Relaxed structures: P63/mmc Ta2GaC(0001) on P6/mmm BaAg5(0001)

13 cells of Ta2GaC(0001) on 4 of BaAg5(0001), with [2-750] along [11-20]; the film is strained by +4.3% and +4.3% in the plane and −4.5% along its normal. The learned potential PET-MAD placed the film on the substrate, for up to three pairs of terminations. DFT then relaxed up to 6 Å on each side of the interface, with the rest of the substrate held and the rest of the film rigid, and the same atoms of each slab alone.

The interface (60 Ag, 12 Ba, 26 C, 26 Ga and 52 Ta atoms), relaxed in r2SCAN+rVV10:
176
Lattice="11.6499 0 0 -5.8249 10.0891 0 0 0 38.4" pbc="T T F"
Ba 0.002 0.008 6.839
Ba 5.827 0.008 6.839
Ba -2.91 5.052 6.839
Ba 2.915 5.052 6.839
Ag 2.907 1.688 7.028
Ag 8.732 1.688 7.028
Ag 0.006 3.373 7.023
Ag 5.831 3.373 7.023
Ag -0.006 6.732 7.028
Ag 5.819 6.732 7.028
Ag -2.907 8.418 7.023
Ag 2.918 8.418 7.023
Ag 2.923 0 9.303
Ag 8.748 0 9.303
Ag -1.452 2.526 9.297
Ag 1.461 2.528 9.301
Ag 4.373 2.526 9.297
Ag 7.286 2.528 9.301
Ag 0.01 5.045 9.303
Ag 5.835 5.045 9.303
Ag -4.365 7.571 9.297
Ag -1.451 7.572 9.301
Ag 1.46 7.571 9.297
Ag 4.374 7.572 9.301
Ba 0 0 11.573
Ba 5.825 0 11.573
Ag 2.913 1.681 11.573
Ag 8.737 1.681 11.573
Ag 0 3.363 11.573
Ag 5.825 3.363 11.573
Ba -2.913 5.045 11.573
Ba 2.912 5.045 11.573
Ag 0 6.726 11.573
Ag 5.825 6.726 11.573
Ag -2.912 8.408 11.573
Ag 2.913 8.408 11.573
Ag 2.937 0.016 13.829
Ag 8.718 0.006 13.845
Ag 1.507 2.528 13.85
Ag 7.296 2.54 13.845
Ag 10.203 2.496 13.849
Ag -1.454 7.525 13.827
Ag 7.249 7.58 13.836
Ag 4.406 2.567 13.861
Ag 0.02 4.984 13.867
Ag 5.791 5.087 13.859
Ag 1.436 7.52 13.857
Ag 4.307 7.573 13.854
Ba -2.921 5.131 16.008
Ba -5.734 10.04 16.028
Ba -0.076 10.051 16.004
Ag 8.733 1.675 16.15
Ag 3.041 1.79 16.137
Ag 0.068 3.213 16.131
Ag 5.922 3.479 16.133
Ag 0.011 6.563 16.137
Ag 5.638 6.794 16.144
Ag -2.889 8.401 16.064
Ag 2.764 8.428 16.127
Ba 2.904 5.043 17.032
Ag -1.696 7.251 18.349
Ag -4.514 7.924 18.347
Ag 1.593 2.168 18.428
Ag 8.146 3.236 18.447
Ag 6.057 5.333 18.43
Ag 1.089 7.629 18.421
Ag -2.522 10.026 18.35
Ag 7.671 0.388 18.451
Ag 10.377 1.399 18.451
Ag 5.025 2.469 18.457
Ag -0.374 4.479 18.462
Ag 4.071 8.141 18.456
Ta 0.659 0.608 20.66
Ta 3.751 1.439 20.699
Ta 6.907 2.18 20.694
Ta -1.574 2.996 20.694
Ta 1.568 3.787 20.726
Ta 4.649 4.503 20.72
Ta 7.864 5.314 20.658
Ta -0.642 6.103 20.699
Ta 2.489 6.828 20.723
Ta 5.599 7.578 20.696
Ta -2.918 8.402 20.691
Ta 0.191 9.192 20.663
Ta 3.379 9.935 20.695
C 2.438 0.114 21.826
C 5.568 0.899 21.801
C 8.726 1.674 21.79
C 0.222 2.439 21.784
C 6.491 4.016 21.78
C -2.014 4.803 21.802
C 4.265 6.314 21.849
C 7.402 7.098 21.822
C -1.132 7.9 21.828
C 1.995 8.663 21.788
C 5.157 9.414 21.804
C 3.327 3.221 21.856
C 1.118 5.581 21.852
Ta 7.388 0.383 22.975
Ta 10.521 1.156 22.974
Ta 1.983 1.928 22.991
Ta 5.144 2.705 22.988
Ta 8.278 3.488 22.972
Ta -0.238 4.262 22.986
Ta 2.904 5.039 23.019
Ta 6.056 5.8 22.986
Ta -2.467 6.589 22.988
Ta 0.666 7.39 22.99
Ta 3.801 8.142 22.989
Ta -4.716 8.91 22.984
Ta -1.579 9.704 22.986
Ga 0.661 0.639 25.061
Ga 3.798 1.415 25.061
Ga 6.934 2.192 25.061
Ga -1.579 2.968 25.061
Ga 1.557 3.744 25.061
Ga 4.694 4.52 25.061
Ga 7.83 5.296 25.061
Ga -0.683 6.072 25.061
Ga 2.453 6.848 25.061
Ga 5.59 7.624 25.061
Ga -2.924 8.4 25.061
Ga 0.213 9.176 25.061
Ga 3.35 9.952 25.061
Ta 7.381 0.384 27.12
Ta 10.517 1.16 27.12
Ta 2.004 1.936 27.12
Ta 5.141 2.712 27.12
Ta 8.277 3.488 27.12
Ta -0.236 4.264 27.12
Ta 2.9 5.04 27.12
Ta 6.037 5.816 27.12
Ta -2.477 6.592 27.12
Ta 0.66 7.368 27.12
Ta 3.796 8.144 27.12
Ta -4.717 8.921 27.12
Ta -1.581 9.697 27.12
C 2.456 0.123 28.306
C 5.592 0.899 28.306
C 8.729 1.675 28.306
C 0.215 2.451 28.306
C 3.352 3.227 28.306
C 6.488 4.003 28.306
C -2.025 4.779 28.306
C 1.112 5.555 28.306
C 4.248 6.331 28.306
C 7.385 7.107 28.306
C -1.129 7.884 28.306
C 2.008 8.66 28.306
C 5.144 9.436 28.306
Ta 0.663 0.64 29.48
Ta 3.8 1.416 29.48
Ta 6.936 2.192 29.48
Ta -1.577 2.968 29.48
Ta 1.56 3.744 29.48
Ta 4.696 4.521 29.48
Ta 7.832 5.297 29.48
Ta -0.681 6.073 29.48
Ta 2.456 6.849 29.48
Ta 5.592 7.625 29.48
Ta -2.921 8.401 29.48
Ta 0.215 9.177 29.48
Ta 3.352 9.953 29.48
Ga 7.389 0.376 31.555
Ga 10.525 1.152 31.555
Ga 2.012 1.928 31.555
Ga 5.148 2.704 31.555
Ga 8.285 3.481 31.555
Ga -0.229 4.257 31.555
Ga 2.908 5.033 31.555
Ga 6.044 5.809 31.555
Ga -2.469 6.585 31.555
Ga 0.667 7.361 31.555
Ga 3.804 8.137 31.555
Ga -4.709 8.913 31.555
Ga -1.573 9.689 31.555

The strained slab of P63/mmc Ta2GaC(0001) alone (26 C, 26 Ga and 52 Ta atoms), relaxed in r2SCAN+rVV10:
104
Lattice="11.6499 0 0 -5.8249 10.0891 0 0 0 24" pbc="T T F"
Ta 0.661 0.641 6.582
Ta 3.797 1.417 6.582
Ta 6.934 2.193 6.582
Ta -1.58 2.969 6.582
Ta 1.557 3.746 6.582
Ta 4.693 4.522 6.582
Ta 7.83 5.298 6.582
Ta -0.684 6.074 6.582
Ta 2.453 6.85 6.582
Ta 5.589 7.626 6.582
Ta -2.924 8.402 6.582
Ta 0.213 9.178 6.582
Ta 3.349 9.954 6.582
C 2.458 0.121 7.685
C 5.594 0.897 7.685
C 8.731 1.673 7.685
C 0.217 2.449 7.685
C 3.354 3.225 7.685
C 6.49 4.001 7.685
C -2.023 4.777 7.685
C 1.113 5.553 7.685
C 4.25 6.329 7.685
C 7.387 7.106 7.685
C -1.127 7.881 7.685
C 2.01 8.658 7.685
C 5.146 9.434 7.685
Ta 7.391 0.377 8.868
Ta 10.528 1.153 8.868
Ta 2.014 1.929 8.868
Ta 5.151 2.705 8.868
Ta 8.287 3.481 8.868
Ta -0.226 4.257 8.868
Ta 2.91 5.033 8.868
Ta 6.047 5.809 8.868
Ta -2.466 6.585 8.868
Ta 0.67 7.361 8.868
Ta 3.806 8.137 8.868
Ta -4.707 8.913 8.868
Ta -1.57 9.69 8.868
Ga 0.662 0.637 10.942
Ga 3.798 1.413 10.942
Ga 6.935 2.189 10.942
Ga -1.579 2.966 10.942
Ga 1.558 3.742 10.942
Ga 4.695 4.518 10.942
Ga 7.831 5.294 10.942
Ga -0.682 6.07 10.942
Ga 2.454 6.846 10.942
Ga 5.591 7.622 10.942
Ga -2.923 8.398 10.942
Ga 0.214 9.174 10.942
Ga 3.35 9.95 10.942
Ta 7.382 0.382 13.001
Ta 10.518 1.157 13.001
Ta 2.005 1.934 13.001
Ta 5.141 2.71 13.001
Ta 8.278 3.486 13.001
Ta -0.236 4.262 13.001
Ta 2.901 5.038 13.001
Ta 6.037 5.814 13.001
Ta -2.476 6.59 13.001
Ta 0.661 7.366 13.001
Ta 3.797 8.142 13.001
Ta -4.716 8.918 13.001
Ta -1.58 9.694 13.001
C 2.457 0.121 14.187
C 5.593 0.897 14.187
C 8.73 1.673 14.187
C 0.216 2.449 14.187
C 3.353 3.225 14.187
C 6.489 4.001 14.187
C -2.024 4.777 14.187
C 1.112 5.553 14.187
C 4.249 6.329 14.187
C 7.385 7.105 14.187
C -1.128 7.881 14.187
C 2.008 8.658 14.187
C 5.145 9.434 14.187
Ta 0.664 0.638 15.361
Ta 3.801 1.414 15.361
Ta 6.937 2.19 15.361
Ta -1.576 2.966 15.361
Ta 1.56 3.742 15.361
Ta 4.697 4.518 15.361
Ta 7.833 5.295 15.361
Ta -0.68 6.071 15.361
Ta 2.456 6.847 15.361
Ta 5.593 7.623 15.361
Ta -2.92 8.399 15.361
Ta 0.216 9.175 15.361
Ta 3.353 9.951 15.361
Ga 7.389 0.374 17.436
Ga 10.526 1.15 17.436
Ga 2.012 1.926 17.436
Ga 5.149 2.702 17.436
Ga 8.286 3.478 17.436
Ga -0.228 4.255 17.436
Ga 2.909 5.031 17.436
Ga 6.045 5.807 17.436
Ga -2.468 6.583 17.436
Ga 0.668 7.359 17.436
Ga 3.805 8.135 17.436
Ga -4.709 8.911 17.436
Ga -1.572 9.687 17.436

The interface (60 Ag, 12 Ba, 26 C, 26 Ga and 52 Ta atoms), relaxed in r2SCAN+rVV10:
176
Lattice="11.6499 0 0 -5.8249 10.0891 0 0 0 38.4" pbc="T T F"
Ag 2.908 0.004 6.816
Ag 8.733 0.004 6.816
Ag 1.451 2.524 6.814
Ag 4.365 2.525 6.815
Ag 7.276 2.524 6.814
Ag 10.19 2.525 6.815
Ag -0.004 5.048 6.816
Ag 5.821 5.048 6.816
Ag -1.461 7.569 6.814
Ag 1.453 7.57 6.815
Ag 4.364 7.569 6.814
Ag 7.278 7.57 6.815
Ba 0.001 0.001 8.912
Ba 5.826 0.001 8.912
Ba -2.912 5.046 8.912
Ba 2.913 5.046 8.912
Ag 2.913 1.686 9.061
Ag 8.738 1.686 9.061
Ag 0.004 3.367 9.061
Ag 5.829 3.367 9.061
Ag 0.001 6.73 9.061
Ag 5.826 6.73 9.061
Ag -2.908 8.412 9.061
Ag 2.917 8.412 9.061
Ag 2.913 0 11.311
Ag 8.737 0 11.311
Ag -1.456 2.522 11.311
Ag 1.456 2.522 11.311
Ag 4.369 2.522 11.311
Ag 7.281 2.522 11.311
Ag 0 5.045 11.311
Ag 5.825 5.045 11.311
Ag -4.369 7.567 11.311
Ag -1.456 7.567 11.311
Ag 1.456 7.567 11.311
Ag 4.369 7.567 11.311
Ba 0.005 0.015 13.453
Ba 8.738 5.029 13.462
Ba 2.931 5.057 13.469
Ba -0.007 10.074 13.469
Ag 2.931 1.704 13.601
Ag 8.717 1.692 13.613
Ag 5.844 3.35 13.611
Ag 0.044 3.352 13.611
Ag -0.002 6.702 13.607
Ag 5.81 6.764 13.588
Ag -2.908 8.371 13.585
Ag 2.897 8.419 13.599
Ag 5.8 5.118 15.84
Ag -2.83 10.037 15.814
Ag 8.772 0.017 15.878
Ag 1.508 2.423 15.894
Ag -1.394 2.484 15.882
Ag 4.43 2.533 15.898
Ag 7.351 2.624 15.906
Ag 0.048 4.991 15.891
Ag 1.433 7.54 15.906
Ag 4.279 7.548 15.854
Ag 7.292 7.542 15.861
Ag -1.414 7.584 15.866
Ba 6.011 0.134 17.619
Ba -2.78 5.133 17.611
Ba 5.867 9.936 17.585
Ba 2.83 4.865 17.677
Ag 3.115 1.318 18.262
Ag 0.087 3.01 18.339
Ag 6.116 3.851 18.289
Ag -0.044 6.731 18.325
Ag 5.363 6.777 18.33
Ag 2.729 8.33 18.342
Ag 8.985 1.801 18.393
Ag -2.674 8.459 18.355
Ta 7.776 0.574 20.715
Ta -0.744 1.375 20.708
Ta 2.36 2.198 20.72
Ta 5.499 2.853 20.727
Ta 8.68 3.662 20.723
Ta 0.156 4.537 20.701
Ta 6.468 5.981 20.714
Ta -2.045 6.8 20.715
Ta 1.091 7.592 20.721
Ta 4.242 8.362 20.703
Ta -4.32 9.1 20.713
Ta -1.226 9.915 20.721
Ta 3.329 5.267 20.798
C 9.576 0.065 21.829
C 1.056 0.855 21.823
C 7.312 2.386 21.822
C -1.172 3.194 21.822
C 5.122 4.707 21.84
C 2.87 7.087 21.849
C 6.014 7.812 21.845
C 4.146 1.612 21.859
C 1.934 3.984 21.867
C 8.252 5.495 21.858
C -0.276 6.309 21.871
C -2.531 8.602 21.851
C 0.592 9.384 21.852
Ta 2.834 0.334 23.017
Ta 5.982 1.099 23.02
Ta 9.121 1.878 23.007
Ta 0.594 2.67 23.014
Ta 3.747 3.433 23.026
Ta 6.888 4.194 23.015
Ta -1.626 4.982 23.015
Ta 1.507 5.78 23.029
Ta 4.662 6.545 23.023
Ta -3.864 7.309 23.02
Ta -0.735 8.097 23.023
Ta 2.414 8.874 23.018
Ta 5.546 9.645 23.011
Ga 7.779 0.59 25.092
Ga -0.734 1.366 25.092
Ga 2.402 2.142 25.092
Ga 5.539 2.918 25.092
Ga 8.675 3.694 25.092
Ga 0.162 4.471 25.092
Ga 3.298 5.247 25.092
Ga 6.435 6.023 25.092
Ga -2.079 6.799 25.092
Ga 1.058 7.575 25.092
Ga 4.194 8.351 25.092
Ga -4.319 9.127 25.092
Ga -1.182 9.903 25.092
Ta 2.849 0.334 27.151
Ta 5.985 1.11 27.151
Ta 9.122 1.886 27.151
Ta 0.609 2.663 27.151
Ta 3.745 3.439 27.151
Ta 6.882 4.215 27.151
Ta -1.632 4.991 27.151
Ta 1.505 5.767 27.151
Ta 4.641 6.543 27.151
Ta -3.872 7.319 27.151
Ta -0.736 8.095 27.151
Ta 2.401 8.871 27.151
Ta 5.537 9.647 27.151
C 9.574 0.073 28.337
C 1.06 0.85 28.337
C 4.197 1.626 28.337
C 7.333 2.402 28.337
C -1.18 3.178 28.337
C 1.957 3.954 28.337
C 5.093 4.73 28.337
C 8.23 5.506 28.337
C -0.284 6.282 28.337
C 2.853 7.058 28.337
C 5.989 7.834 28.337
C -2.524 8.61 28.337
C 0.612 9.386 28.337
Ta 7.781 0.591 29.511
Ta -0.732 1.367 29.511
Ta 2.405 2.143 29.511
Ta 5.541 2.919 29.511
Ta 8.678 3.695 29.511
Ta 0.164 4.471 29.511
Ta 3.301 5.247 29.511
Ta 6.437 6.023 29.511
Ta -2.076 6.799 29.511
Ta 1.06 7.576 29.511
Ta 4.197 8.352 29.511
Ta -4.317 9.128 29.511
Ta -1.18 9.904 29.511
Ga 2.857 0.327 31.586
Ga 5.993 1.103 31.586
Ga 9.13 1.879 31.586
Ga 0.616 2.655 31.586
Ga 3.753 3.431 31.586
Ga 6.889 4.207 31.586
Ga -1.624 4.983 31.586
Ga 1.512 5.759 31.586
Ga 4.649 6.536 31.586
Ga -3.864 7.312 31.586
Ga -0.728 8.088 31.586
Ga 2.409 8.864 31.586
Ga 5.545 9.64 31.586

The interface (60 Ag, 12 Ba, 26 C, 26 Ga and 52 Ta atoms), relaxed in r2SCAN+rVV10:
176
Lattice="11.6499 0 0 -5.8249 10.0891 0 0 0 38.4" pbc="T T F"
Ba 0.002 0.008 7.011
Ba 5.827 0.008 7.011
Ba -2.91 5.052 7.011
Ba 2.915 5.052 7.011
Ag 2.907 1.688 7.201
Ag 8.732 1.688 7.201
Ag 0.006 3.373 7.196
Ag 5.831 3.373 7.196
Ag -0.006 6.732 7.201
Ag 5.819 6.732 7.201
Ag -2.907 8.418 7.196
Ag 2.918 8.418 7.196
Ag 2.923 0 9.476
Ag 8.748 0 9.476
Ag -1.452 2.526 9.47
Ag 1.461 2.528 9.474
Ag 4.373 2.526 9.47
Ag 7.286 2.528 9.474
Ag 0.01 5.045 9.476
Ag 5.835 5.045 9.476
Ag -4.365 7.571 9.47
Ag -1.451 7.572 9.474
Ag 1.46 7.571 9.47
Ag 4.374 7.572 9.474
Ba 0 0 11.745
Ba 5.825 0 11.745
Ag 2.913 1.681 11.745
Ag 8.737 1.681 11.745
Ag 0 3.363 11.745
Ag 5.825 3.363 11.745
Ba -2.913 5.045 11.745
Ba 2.912 5.045 11.745
Ag 0 6.726 11.745
Ag 5.825 6.726 11.745
Ag -2.912 8.408 11.745
Ag 2.913 8.408 11.745
Ag 2.933 0.004 14.008
Ag 1.444 2.488 13.998
Ag 4.35 2.54 14.014
Ag 7.244 2.534 13.987
Ag 10.167 2.484 14.02
Ag 0.024 5.006 13.993
Ag 5.806 5.089 14.014
Ag 1.493 7.535 14.025
Ag -4.359 7.599 14.001
Ag -1.407 7.566 14.012
Ag 4.372 7.591 14.038
Ag 2.874 10.071 14.033
Ag 8.575 1.655 16.246
Ag 0.01 3.286 16.237
Ag 5.775 3.432 16.23
Ag 0.1 6.612 16.243
Ag -2.837 8.435 16.229
Ag 2.884 1.676 16.254
Ba -2.897 5.054 16.298
Ag 5.861 6.838 16.279
Ag 2.909 8.396 16.323
Ba 11.566 0.049 16.591
Ba 2.997 5.058 16.619
Ba -0.025 10.022 16.574
Ag 6.964 2.612 18.504
Ag 9.773 2.641 18.5
Ag 0.067 4.727 18.539
Ag -1.352 7.22 18.471
Ag -4.155 7.837 18.522
Ag 3.17 0.046 18.591
Ag 8.482 0.004 18.636
Ag 1.36 2.272 18.578
Ag 4.202 2.695 18.568
Ag 6.236 5.35 18.587
Ag 1.551 7.354 18.623
Ag 4.473 7.743 18.63
Ga 8.68 4.933 20.262
Ga 1.324 0.323 20.502
Ga 4.861 0.987 20.497
Ga 2.47 3.737 20.48
Ga 3.239 6.436 20.539
Ga 0.996 9.046 20.543
Ga 4.402 9.679 20.54
Ga 8.077 1.781 20.606
Ga -0.461 2.658 20.587
Ga 5.38 4.058 20.584
Ga 0.139 6.188 20.591
Ga 6.198 7.225 20.609
Ga -2.183 8.295 20.596
Ta 9.161 3.209 22.642
Ta 6.864 5.515 22.633
Ta -1.643 6.338 22.64
Ta 8.267 0.079 22.698
Ta -0.263 0.873 22.708
Ta 2.861 1.666 22.663
Ta 6.012 2.412 22.664
Ta 0.632 4.024 22.659
Ta 3.731 4.759 22.705
Ta 1.52 7.133 22.701
Ta 4.613 7.862 22.698
Ta -3.898 8.639 22.666
Ta -0.722 9.443 22.7
C 6.463 0.625 23.847
C 9.588 1.412 23.843
C 1.079 2.197 23.826
C 4.214 2.944 23.831
C 7.358 3.717 23.805
C -1.169 4.532 23.805
C 5.104 6.049 23.841
C -3.44 6.825 23.805
C -0.293 7.617 23.838
C -2.536 9.945 23.824
C 1.956 5.304 23.853
C 2.858 8.39 23.892
C 5.983 9.154 23.854
Ta 1.522 0.375 25.018
Ta 4.65 1.151 25.017
Ta 7.801 1.934 25.012
Ta -0.716 2.72 25.003
Ta 2.41 3.477 25.016
Ta 5.559 4.238 25.006
Ta 8.68 5.028 24.984
Ta 0.152 5.81 25.01
Ta 3.312 6.576 25.034
Ta 6.447 7.339 25.011
Ta -2.087 8.129 25.004
Ta 1.058 8.91 25.032
Ta 4.207 9.692 25.034
Ga 8.234 0.107 27.072
Ga -0.28 0.883 27.072
Ga 2.857 1.66 27.072
Ga 5.994 2.436 27.072
Ga 9.13 3.212 27.072
Ga 0.617 3.988 27.072
Ga 3.753 4.764 27.072
Ga 6.89 5.54 27.072
Ga -1.624 6.316 27.072
Ga 1.513 7.092 27.072
Ga 4.649 7.868 27.072
Ga -3.864 8.644 27.072
Ga -0.728 9.42 27.072
Ta 1.514 0.374 29.143
Ta 4.65 1.149 29.143
Ta 7.787 1.926 29.143
Ta -0.727 2.702 29.143
Ta 2.41 3.478 29.143
Ta 5.546 4.254 29.143
Ta 8.683 5.03 29.143
Ta 0.169 5.806 29.143
Ta 3.306 6.582 29.143
Ta 6.442 7.358 29.143
Ta -2.071 8.134 29.143
Ta 1.065 8.91 29.143
Ta 4.202 9.687 29.143
C 6.444 0.632 30.273
C 9.58 1.408 30.273
C 1.067 2.184 30.273
C 4.203 2.96 30.273
C 7.34 3.736 30.273
C -1.174 4.512 30.273
C 1.963 5.288 30.273
C 5.099 6.064 30.273
C -3.414 6.84 30.273
C -0.278 7.617 30.273
C 2.859 8.393 30.273
C 5.996 9.169 30.273
C -2.518 9.945 30.273
Ta 8.235 0.113 31.452
Ta -0.278 0.889 31.452
Ta 2.858 1.666 31.452
Ta 5.995 2.442 31.452
Ta 9.131 3.218 31.452
Ta 0.618 3.994 31.452
Ta 3.754 4.77 31.452
Ta 6.891 5.546 31.452
Ta -1.622 6.322 31.452
Ta 1.514 7.098 31.452
Ta 4.651 7.874 31.452
Ta -3.863 8.65 31.452
Ta -0.726 9.426 31.452

The strained slab of P63/mmc Ta2GaC(0001) alone (26 C, 26 Ga and 52 Ta atoms), relaxed in r2SCAN+rVV10:
104
Lattice="11.6499 0 0 -5.8249 10.0891 0 0 0 24" pbc="T T F"
Ga 1.507 0.358 6.56
Ga 4.643 1.135 6.56
Ga 7.78 1.911 6.56
Ga -0.734 2.687 6.56
Ga 2.403 3.463 6.56
Ga 5.539 4.239 6.56
Ga 8.676 5.015 6.56
Ga 0.162 5.791 6.56
Ga 3.299 6.567 6.56
Ga 6.436 7.343 6.56
Ga -2.078 8.119 6.56
Ga 1.059 8.895 6.56
Ga 4.195 9.671 6.56
Ta 8.228 0.109 8.67
Ta -0.286 0.885 8.67
Ta 2.851 1.661 8.67
Ta 5.987 2.437 8.67
Ta 9.124 3.213 8.67
Ta 0.61 3.989 8.67
Ta 3.747 4.765 8.67
Ta 6.883 5.541 8.67
Ta -1.63 6.317 8.67
Ta 1.507 7.093 8.67
Ta 4.643 7.869 8.67
Ta -3.87 8.646 8.67
Ta -0.734 9.422 8.67
C 6.439 0.624 9.839
C 9.576 1.4 9.839
C 1.062 2.176 9.839
C 4.199 2.952 9.839
C 7.335 3.729 9.839
C -1.178 4.505 9.839
C 1.958 5.281 9.839
C 5.095 6.057 9.839
C -3.419 6.833 9.839
C -0.282 7.609 9.839
C 2.855 8.385 9.839
C 5.991 9.161 9.839
C -2.522 9.937 9.839
Ta 1.512 0.367 11.009
Ta 4.649 1.143 11.009
Ta 7.785 1.919 11.009
Ta -0.728 2.695 11.009
Ta 2.408 3.472 11.009
Ta 5.545 4.248 11.009
Ta 8.681 5.024 11.009
Ta 0.168 5.8 11.009
Ta 3.305 6.576 11.009
Ta 6.441 7.352 11.009
Ta -2.072 8.128 11.009
Ta 1.064 8.904 11.009
Ta 4.201 9.68 11.009
Ga 8.229 0.104 13.058
Ga -0.285 0.88 13.058
Ga 2.852 1.656 13.058
Ga 5.988 2.432 13.058
Ga 9.125 3.208 13.058
Ga 0.611 3.984 13.058
Ga 3.748 4.76 13.058
Ga 6.885 5.537 13.058
Ga -1.629 6.313 13.058
Ga 1.508 7.089 13.058
Ga 4.644 7.865 13.058
Ga -3.869 8.641 13.058
Ga -0.733 9.417 13.058
Ta 1.508 0.37 15.129
Ta 4.645 1.146 15.129
Ta 7.781 1.922 15.129
Ta -0.732 2.698 15.129
Ta 2.405 3.474 15.129
Ta 5.541 4.25 15.129
Ta 8.677 5.027 15.129
Ta 0.164 5.803 15.129
Ta 3.301 6.579 15.129
Ta 6.437 7.355 15.129
Ta -2.076 8.131 15.129
Ta 1.06 8.907 15.129
Ta 4.197 9.683 15.129
C 6.439 0.628 16.259
C 9.575 1.405 16.259
C 1.062 2.18 16.259
C 4.198 2.957 16.259
C 7.335 3.733 16.259
C -1.179 4.509 16.259
C 1.958 5.285 16.259
C 5.094 6.061 16.259
C -3.419 6.837 16.259
C -0.283 7.613 16.259
C 2.854 8.389 16.259
C 5.99 9.165 16.259
C -2.523 9.941 16.259
Ta 8.23 0.11 17.438
Ta -0.283 0.886 17.438
Ta 2.853 1.662 17.438
Ta 5.99 2.438 17.438
Ta 9.126 3.214 17.438
Ta 0.613 3.99 17.438
Ta 3.749 4.766 17.438
Ta 6.886 5.543 17.438
Ta -1.628 6.319 17.438
Ta 1.509 7.095 17.438
Ta 4.645 7.871 17.438
Ta -3.868 8.647 17.438
Ta -0.731 9.423 17.438
